Relaxed crystal structures

Al4Nb3O14 (P3), relaxed in r2SCAN:
{"group": "P3", "cell": {"a": 7.386, "c": 4.543}, "sites": [["Al", "1a", 0, 0, 0], ["Al", "3d", 0.4203, 0.1178, 1.0028], ["Nb", "3d", 0.2828, 0.3909, 0.5071], ["O", "1c", "2/3", "1/3", 0.1807], ["O", "1b", "1/3", "2/3", 0.6951], ["O", "3d", 0.2373, 0.1777, 0.2328], ["O", "3d", 0.0847, 0.4694, 0.2802], ["O", "3d", 0.9, 0.5241, 0.7786], ["O", "3d", 0.7643, 0.8122, 0.7807]]}

Ca3Nb4O14 (R-3m), relaxed in r2SCAN:
{"group": "R-3m", "cell": {"a": 7.469, "c": 17.757}, "sites": [["Ca", "9d", 0.5, 0, 0.5], ["Nb", "3b", 0, 0, 0.5], ["Nb", "9e", 0.5, 0, 0], ["O", "6c", 0, 0, 0.1309], ["O", "18h", 0.7892, 0.2108, 0.025], ["O", "18h", 0.2037, 0.7963, 0.2252]]}

Al4Nb3O14 (P-1), relaxed in r2SCAN:
{"group": "P-1", "cell": {"a": 7.351, "b": 12.847, "c": 4.584, "alpha": 89.56, "beta": 91.23, "gamma": 89.77}, "sites": [["Al", "1a", 0, 0, 0], ["Al", "1e", 0.5, 0.5, 0], ["Al", "2i", 0.0614, 0.2133, -0.0107], ["Al", "2i", 0.1401, 0.4256, -0.0067], ["Al", "2i", 0.3627, 0.0804, 0.0074], ["Nb", "2i", 0.2043, 0.6178, 0.4872], ["Nb", "2i", 0.289, 0.8852, 0.4905], ["Nb", "2i", 0.6089, 0.7094, 0.4888], ["O", "2i", 0.1433, 0.0959, 0.179], ["O", "2i", 0.2018, 0.3095, 0.2236], ["O", "2i", 0.2868, 0.518, 0.2164], ["O", "2i", 0.3533, 0.7352, 0.3189], ["O", "2i", 0.4369, 0.9566, 0.2181], ["O", "2i", 0.4952, 0.1658, 0.2727], ["O", "2i", 0.571, 0.3897, 0.2721], ["O", "2i", 0.6461, 0.5935, 0.224], ["O", "2i", 0.7139, 0.8064, 0.2333], ["O", "2i", 0.7902, 0.0194, 0.2403], ["O", "2i", 0.8701, 0.2364, 0.2663], ["O", "2i", 0.9379, 0.4572, 0.2317], ["O", "2i", 1.0028, 0.6676, 0.2271], ["O", "2i", 0.0807, 0.877, 0.2331]]}

Ga4Nb3O14 (P-1), relaxed in r2SCAN:
{"group": "P-1", "cell": {"a": 7.536, "b": 13.217, "c": 4.641, "alpha": 89.2, "beta": 90.91, "gamma": 89.64}, "sites": [["Ga", "1a", 0, 0, 0], ["Ga", "1e", 0.5, 0.5, 0], ["Ga", "2i", 0.0582, 0.2147, -0.013], ["Ga", "2i", 0.1395, 0.4257, -0.0069], ["Ga", "2i", 0.37, 0.0848, 0.0124], ["Nb", "2i", 0.2088, 0.6199, 0.485], ["Nb", "2i", 0.29, 0.8822, 0.4903], ["Nb", "2i", 0.6048, 0.7076, 0.4888], ["O", "2i", 0.1446, 0.0961, 0.1801], ["O", "2i", 0.2081, 0.3093, 0.2326], ["O", "2i", 0.2837, 0.5199, 0.2246], ["O", "2i", 0.3545, 0.7337, 0.3181], ["O", "2i", 0.434, 0.9552, 0.2232], ["O", "2i", 0.5002, 0.17, 0.2794], ["O", "2i", 0.5717, 0.3889, 0.2779], ["O", "2i", 0.6442, 0.595, 0.2304], ["O", "2i", 0.7106, 0.8027, 0.2412], ["O", "2i", 0.7877, 0.0242, 0.2533], ["O", "2i", 0.8654, 0.2376, 0.2764], ["O", "2i", 0.9318, 0.4538, 0.2394], ["O", "2i", 0.0077, 0.6659, 0.2322], ["O", "2i", 0.0846, 0.8756, 0.2415]]}

Ge3Nb3O14 (P-1), relaxed in r2SCAN:
{"group": "P-1", "cell": {"a": 7.395, "b": 12.951, "c": 4.63, "alpha": 90.85, "beta": 91.1, "gamma": 90.78}, "sites": [["Ge", "2i", 0.0435, 0.2141, 0.0024], ["Ge", "2i", 0.1474, 0.4279, 0.0023], ["Ge", "2i", 0.3628, 0.077, -0.0075], ["Nb", "2i", 0.2164, 0.6245, 0.504], ["Nb", "2i", 0.2687, 0.8782, 0.4964], ["Nb", "2i", 0.6038, 0.7078, 0.4806], ["O", "2i", 0.1454, 0.0987, 0.2045], ["O", "2i", 0.1925, 0.3088, 0.2295], ["O", "2i", 0.2626, 0.5174, 0.2537], ["O", "2i", 0.3612, 0.74, 0.3051], ["O", "2i", 0.4253, 0.9521, 0.2018], ["O", "2i", 0.4756, 0.157, 0.2844], ["O", "2i", 0.5622, 0.3777, 0.296], ["O", "2i", 0.6695, 0.6015, 0.2378], ["O", "2i", 0.7222, 0.8093, 0.2153], ["O", "2i", 0.7641, 0.0123, 0.2625], ["O", "2i", 0.8591, 0.233, 0.2699], ["O", "2i", 0.9307, 0.457, 0.2196], ["O", "2i", 0.0047, 0.6685, 0.2113], ["O", "2i", 0.0749, 0.8764, 0.2325]]}

CuNbO4 (P2/c), relaxed in r2SCAN:
{"group": "P2/c", "cell": {"a": 4.638, "b": 5.368, "c": 5.286, "beta": 81.48}, "sites": [["Cu", "2f", 0.5, 0.6646, 0.25], ["Nb", "2e", 0, 0.1937, 0.25], ["O", "4g", 0.2321, 0.8939, 0.4108], ["O", "4g", 0.2561, 0.4137, 0.3716]]}

Al4Nb3O14 (P-1), relaxed in r2SCAN:
{"group": "P-1", "cell": {"a": 7.45, "b": 12.594, "c": 4.491, "alpha": 91.91, "beta": 89.26, "gamma": 88.74}, "sites": [["Al", "2i", 0.1047, 0.3327, -0.015], ["Al", "2i", 0.2453, 0.7451, 0.0134], ["Al", "2i", 0.3188, 0.9701, 0.022], ["Al", "2i", 0.4611, 0.3939, -0.0076], ["Nb", "2i", 0.007, 0.1263, 0.462], ["Nb", "2i", 0.4344, 0.1903, 0.4905], ["Nb", "2i", 0.2022, 0.5381, 0.5047], ["O", "2i", 0.1167, 0.9907, 0.2857], ["O", "2i", 0.1845, 0.203, 0.269], ["O", "2i", 0.2514, 0.4172, 0.2157], ["O", "2i", 0.3282, 0.6352, 0.2422], ["O", "2i", 0.3787, 0.8473, 0.2471], ["O", "2i", 0.4666, 0.0623, 0.2216], ["O", "2i", 0.5452, 0.2798, 0.222], ["O", "2i", 0.5999, 0.489, 0.2339], ["O", "2i", 0.6795, 0.7062, 0.2302], ["O", "2i", 0.7501, 0.9192, 0.2635], ["O", "2i", 0.8109, 0.1308, 0.2027], ["O", "2i", 0.8949, 0.3436, 0.2205], ["O", "2i", 0.9614, 0.5616, 0.285], ["O", "2i", 0.031, 0.7702, 0.2252]]}

Al4Nb3O14 (P-1), relaxed in r2SCAN:
{"group": "P-1", "cell": {"a": 7.349, "b": 12.912, "c": 4.499, "alpha": 89.7, "beta": 90.18, "gamma": 88.07}, "sites": [["Al", "2i", 0.0472, 0.1271, -0.0074], ["Al", "2i", 0.0978, 0.3334, -0.0102], ["Al", "2i", 0.3353, 0.9582, -0.0199], ["Al", "2i", 0.4796, 0.3819, -0.007], ["Nb", "2i", 0.2139, 0.516, 0.4973], ["Nb", "2i", 0.2261, 0.7568, 0.5208], ["Nb", "2i", 0.3691, 0.1767, 0.5025], ["O", "2i", 0.064, 0.9934, 0.1434], ["O", "2i", 0.1701, 0.21, 0.2333], ["O", "2i", 0.2566, 0.4119, 0.2111], ["O", "2i", 0.3207, 0.6306, 0.2679], ["O", "2i", 0.3816, 0.8536, 0.2834], ["O", "2i", 0.4499, 0.0594, 0.2207], ["O", "2i", 0.5381, 0.2735, 0.2657], ["O", "2i", 0.5945, 0.4884, 0.2239], ["O", "2i", 0.6761, 0.7018, 0.233], ["O", "2i", 0.7519, 0.9179, 0.2438], ["O", "2i", 0.8229, 0.1324, 0.2126], ["O", "2i", 0.8936, 0.3499, 0.2585], ["O", "2i", 0.9653, 0.5581, 0.2705], ["O", "2i", 0.0266, 0.766, 0.231]]}
